Relaxed structures from a DFT study of C on Si's site next to C on Si's site in Si3N4 (P63/m)

They can include metastable forms, forms that only their symmetry keeps from distorting, and reference structures, such as a clean host or a free molecule. Many lattices were held, and may come from another functional. Learned potentials proposed many of the starting structures, and made any amorphous part.

A supercell with the defect (2 C, 96 N and 70 Si atoms, charge -1, net moment 1 μB), relaxed in HSE06:
168
Lattice="0 -13.173 0 11.4082 -6.5865 0 -3.8027 6.5865 11.6245" pbc="T T T"
N 8.598 -15.318 0.703
Si 5.384 -14.686 0.727
Si 10.037 -14.334 0.711
N 1.562 -11.158 0.723
N 8.986 -11.187 0.719
Si -0.098 -10.538 0.658
Si 7.388 -10.496 0.717
N 0.013 -8.798 0.719
N 4.823 -8.762 0.735
N 7.618 -8.776 0.704
Si 1.59 -8.093 0.729
Si 9.221 -8.103 0.697
Si 6.227 -7.739 0.726
N 1.397 -6.365 0.726
N 9.015 -6.381 0.705
N 5.171 -4.599 0.736
Si 3.582 -3.878 0.725
N 3.784 -2.158 0.717
N 1.046 -2.093 0.709
Si 2.446 -14.224 0.776
N 5.276 -12.962 0.76
N 10.481 -17.63 2.132
Si 7.816 -15.844 2.159
N 6.22 -15.162 2.178
N 10.012 -13.378 2.169
Si 5.229 -12.017 2.204
Si 2.267 -11.658 2.244
Si 9.824 -11.647 2.176
N 3.852 -10.978 2.236
N 6.617 -10.986 2.19
Si 4.028 -9.258 2.194
N 2.446 -8.54 2.18
N 10.05 -8.544 2.161
N 6.204 -6.791 2.181
Si 1.381 -5.42 2.177
Si 9.031 -5.429 2.151
Si 6.03 -5.062 2.176
N 0.008 -4.37 2.156
N 2.784 -4.396 2.179
N 7.634 -4.392 2.164
Si 0.232 -2.65 2.159
N 2.401 -13.377 2.292
N 8.628 -15.354 3.611
Si 5.396 -14.7 3.636
Si 10.038 -14.337 3.62
N 5.241 -12.975 3.648
N 8.999 -11.215 3.642
Si -0.187 -10.509 3.612
Si 7.42 -10.499 3.646
N 0.009 -8.791 3.611
N 4.832 -8.756 3.647
N 7.622 -8.78 3.627
Si 1.598 -8.107 3.628
Si 9.213 -8.105 3.619
Si 6.239 -7.742 3.637
N 1.412 -6.378 3.627
N 9.031 -6.38 3.609
N 5.184 -4.628 3.631
Si 3.597 -3.92 3.637
N 1.019 -2.192 3.645
N 1.405 -11.187 3.666
N 3.807 -2.206 3.658
Si 2.419 -1.173 3.693
Si 5.203 -12.018 5.096
Si 2.223 -11.664 5.117
N 3.814 -10.984 5.107
N 6.604 -11.001 5.09
Si 4.017 -9.263 5.095
N 2.431 -8.559 5.082
N -1.387 -6.824 5.08
N 6.207 -6.804 5.095
Si 1.379 -5.441 5.09
Si 8.986 -5.442 5.067
Si -1.592 -5.104 5.112
Si 6.013 -5.08 5.088
N -0.003 -4.409 5.091
N 2.786 -4.423 5.087
N 7.603 -4.404 5.067
Si 0.205 -2.697 5.095
Si 7.814 -2.689 5.061
N -1.371 -1.973 5.081
N 6.231 -1.98 5.087
N 2.383 -0.22 5.137
N -1.015 2.158 5.058
N 8.628 -15.379 6.5
N 5.201 -12.972 6.543
N 1.362 -11.223 6.55
Si -0.219 -10.521 6.521
N 0.005 -8.817 6.5
N 7.614 -8.811 6.538
Si 1.581 -8.12 6.532
Si 9.196 -8.117 6.538
Si -1.375 -7.782 6.535
Si 6.232 -7.763 6.549
N 1.408 -6.395 6.538
N 8.998 -6.389 6.522
N 5.173 -4.619 6.535
Si 3.585 -3.918 6.545
Si 5.394 -1.522 6.542
N 8.98 -11.321 6.566
Si 7.425 -10.546 6.567
N 4.798 -8.747 6.554
N 1.01 -2.217 6.562
N 3.798 -2.2 6.562
Si 2.399 -1.174 6.58
Si 5.159 -12.004 7.989
N 3.764 -10.974 8.002
N 6.524 -10.966 7.978
Si 3.978 -9.252 8.002
N 2.374 -8.564 8.005
N 6.193 -6.787 7.988
Si 1.362 -5.443 7.997
Si 6.003 -5.063 7.992
N -0.031 -4.447 8.02
N 2.775 -4.423 7.992
N 7.595 -4.383 7.987
Si 0.173 -2.734 8.011
Si 7.841 -2.667 7.964
N -1.372 -1.951 7.99
N 6.247 -1.963 7.991
N 2.347 -0.214 8.026
Si -2.445 1.142 7.981
Si 2.178 1.52 8.014
N -1.041 2.158 7.969
N -1.401 -6.967 8.064
Si -1.639 -5.181 8.124
C -1.387 -7.98 9.109
Si 7.435 -10.524 9.417
N 7.57 -8.772 9.447
N -0.168 -8.723 9.352
N 4.781 -8.724 9.446
Si 1.481 -8.089 9.433
Si 6.211 -7.732 9.448
N -2.468 -4.573 9.391
N 5.165 -4.611 9.447
Si -2.242 -1.54 9.44
Si 5.394 -1.51 9.436
N -2.411 0.206 9.439
N 5.184 0.212 9.438
Si -0.272 2.7 9.425
N -2.635 4.455 9.359
N 1.399 -6.371 9.455
Si 3.565 -3.919 9.454
N 1.002 -2.237 9.471
N 3.796 -2.198 9.454
Si 2.392 -1.177 9.467
N 1.332 2.014 9.454
Si -3.496 3.983 10.85
Si 5.191 -11.999 10.886
N 3.788 -10.968 10.889
N 6.6 -11.003 10.892
Si 3.971 -9.244 10.882
N 2.353 -8.58 10.874
N 6.211 -6.765 10.898
Si 1.308 -5.454 10.92
Si 6.035 -5.031 10.892
N 2.727 -4.405 10.903
N 7.63 -4.331 10.867
Si 0.155 -2.666 10.928
N -1.382 -1.913 10.901
N 6.282 -1.944 10.863
N 2.357 -0.198 10.9
Si -2.429 1.163 10.888
Si 2.189 1.537 10.898
N -1.03 2.194 10.9
N -0.109 -4.392 11.039
N -1.131 -6.402 11.278
C -1.252 -5.126 11.408
